Relaxed structures from a DFT study of Al(CH3) adsorbed on Co(0001)

They can include metastable forms and reference structures, such as a clean host or a free molecule. Learned potentials proposed many of the starting structures, and made any amorphous part.

A slab (AlCCo64H3, net moment 103.1 μB), relaxed in rev-vdW-DF2 with the first 32 atoms held:
69
Lattice="9.913 0 0 -4.9565 8.5849 0 0 0 22.5" pbc="T T F"
Co 0 1.431 6
Co 2.478 1.431 6
Co 4.957 1.431 6
Co 7.435 1.431 6
Co -1.239 3.577 6
Co 1.239 3.577 6
Co 3.717 3.577 6
Co 6.196 3.577 6
Co -2.478 5.723 6
Co 0 5.723 6
Co 2.478 5.723 6
Co 4.957 5.723 6
Co -3.717 7.87 6
Co -1.239 7.87 6
Co 1.239 7.87 6
Co 3.717 7.87 6
Co 1.239 0.715 8.001
Co 3.717 0.715 8.001
Co 6.196 0.715 8.001
Co 8.674 0.715 8.001
Co 0 2.862 8.001
Co 2.478 2.862 8.001
Co 4.957 2.862 8.001
Co 7.435 2.862 8.001
Co -1.239 5.008 8.001
Co 1.239 5.008 8.001
Co 3.717 5.008 8.001
Co 6.196 5.008 8.001
Co -2.478 7.154 8.001
Co 0 7.154 8.001
Co 2.478 7.154 8.001
Co 4.957 7.154 8.001
Co 0.001 1.433 10.03
Co 2.485 1.427 10.042
Co 4.969 1.433 10.03
Co 7.442 1.427 10.041
Co 1.238 3.575 10.03
Co 3.732 3.575 10.03
Co 0.007 5.719 10.041
Co 2.485 5.718 10.043
Co 4.963 5.72 10.042
Co -3.709 7.858 10.03
Co -1.235 7.858 10.03
Co 1.245 7.866 10.042
Co 3.725 7.866 10.043
Co -1.232 3.573 10.053
Co 6.201 3.573 10.052
Co -2.472 5.72 10.052
Co 1.222 0.7 11.974
Co 3.742 0.701 11.974
Co 6.193 0.715 11.983
Co 8.684 0.715 11.983
Co 0.023 2.848 12.005
Co 4.941 2.848 12.006
Co 2.483 2.884 11.974
Co 7.439 2.857 11.989
Co -1.233 5.007 11.989
Co 1.245 4.999 11.983
Co 3.72 5 11.984
Co 6.198 5.007 11.99
Co -2.475 7.175 12.006
Co 0 7.157 11.983
Co 2.482 7.152 11.98
Co 4.965 7.156 11.984
Al 2.485 1.427 13.914
C 2.483 1.428 15.867
H 3.046 0.565 16.255
H 1.454 1.372 16.252
H 2.948 2.347 16.253

A slab (AlCCo64H3, net moment 103.3 μB), relaxed in rev-vdW-DF2 with the first 32 atoms held:
69
Lattice="9.913 0 0 -4.9565 8.5849 0 0 0 22.5" pbc="T T F"
Co 0 1.431 6
Co 2.478 1.431 6
Co 4.957 1.431 6
Co 7.435 1.431 6
Co -1.239 3.577 6
Co 1.239 3.577 6
Co 3.717 3.577 6
Co 6.196 3.577 6
Co -2.478 5.723 6
Co 0 5.723 6
Co 2.478 5.723 6
Co 4.957 5.723 6
Co -3.717 7.87 6
Co -1.239 7.87 6
Co 1.239 7.87 6
Co 3.717 7.87 6
Co 1.239 0.715 8.001
Co 3.717 0.715 8.001
Co 6.196 0.715 8.001
Co 8.674 0.715 8.001
Co 0 2.862 8.001
Co 2.478 2.862 8.001
Co 4.957 2.862 8.001
Co 7.435 2.862 8.001
Co -1.239 5.008 8.001
Co 1.239 5.008 8.001
Co 3.717 5.008 8.001
Co 6.196 5.008 8.001
Co -2.478 7.154 8.001
Co 0 7.154 8.001
Co 2.478 7.154 8.001
Co 4.957 7.154 8.001
Co 0.007 1.427 10.042
Co 2.482 1.428 10.045
Co 4.963 1.422 10.034
Co 7.444 1.428 10.044
Co -1.232 3.571 10.044
Co 1.246 3.571 10.044
Co 3.722 3.572 10.031
Co 6.204 3.572 10.031
Co -2.467 5.722 10.034
Co 0.006 5.718 10.044
Co 2.48 5.722 10.033
Co 4.963 5.722 10.031
Co -3.712 7.868 10.045
Co -1.234 7.867 10.044
Co 1.247 7.867 10.044
Co 3.726 7.867 10.044
Co 1.243 0.713 11.982
Co 3.723 0.719 11.987
Co 6.197 0.719 11.987
Co 8.677 0.713 11.982
Co 4.959 2.841 11.978
Co 0.004 2.86 11.982
Co 2.5 2.87 12.002
Co 7.42 2.87 12.001
Co -1.242 5.005 11.987
Co 1.248 5.005 11.987
Co 3.704 5.016 11.978
Co 6.215 5.016 11.978
Co -2.478 7.148 11.988
Co 2.485 7.147 11.986
Co 4.96 7.131 12.002
Co 0.004 7.152 11.987
Al 4.953 4.295 13.925
C 4.957 4.292 15.878
H 4.546 3.348 16.265
H 5.982 4.407 16.263
H 4.347 5.121 16.268

A slab (AlCCo64H3, net moment 103.3 μB), relaxed in rev-vdW-DF2 with the first 32 atoms held:
69
Lattice="9.913 0 0 -4.9565 8.5849 0 0 0 22.5" pbc="T T F"
Co 0 1.431 6
Co 2.478 1.431 6
Co 4.957 1.431 6
Co 7.435 1.431 6
Co -1.239 3.577 6
Co 1.239 3.577 6
Co 3.717 3.577 6
Co 6.196 3.577 6
Co -2.478 5.723 6
Co 0 5.723 6
Co 2.478 5.723 6
Co 4.957 5.723 6
Co -3.717 7.87 6
Co -1.239 7.87 6
Co 1.239 7.87 6
Co 3.717 7.87 6
Co 1.239 0.715 8.001
Co 3.717 0.715 8.001
Co 6.196 0.715 8.001
Co 8.674 0.715 8.001
Co 0 2.862 8.001
Co 2.478 2.862 8.001
Co 4.957 2.862 8.001
Co 7.435 2.862 8.001
Co -1.239 5.008 8.001
Co 1.239 5.008 8.001
Co 3.717 5.008 8.001
Co 6.196 5.008 8.001
Co -2.478 7.154 8.001
Co 0 7.154 8.001
Co 2.478 7.154 8.001
Co 4.957 7.154 8.001
Co 0.004 1.426 10.031
Co 2.487 1.426 10.031
Co 4.964 1.425 10.044
Co 7.441 1.425 10.044
Co -1.237 3.576 10.033
Co 1.245 3.576 10.031
Co 3.728 3.576 10.034
Co 6.202 3.572 10.044
Co -2.471 5.72 10.044
Co 0.009 5.721 10.044
Co 2.483 5.721 10.045
Co 4.961 5.721 10.044
Co -3.711 7.861 10.034
Co -1.23 7.866 10.044
Co 1.246 7.866 10.042
Co 3.722 7.866 10.045
Co 1.242 0.695 11.979
Co 3.703 0.724 12.001
Co 6.2 0.714 11.982
Co 8.695 0.724 12.002
Co -0.014 2.869 11.978
Co 2.497 2.869 11.979
Co 4.954 2.858 11.987
Co 7.444 2.859 11.986
Co -1.232 5.001 11.987
Co 1.243 4.985 12.002
Co 3.717 5.001 11.988
Co 6.199 5.006 11.987
Co -2.477 7.158 11.987
Co 0.003 7.151 11.981
Co 2.482 7.152 11.982
Co 4.962 7.157 11.988
Al 1.234 2.149 13.925
C 1.237 2.147 15.878
H 0.341 1.639 16.266
H 2.125 1.624 16.264
H 1.246 3.177 16.266
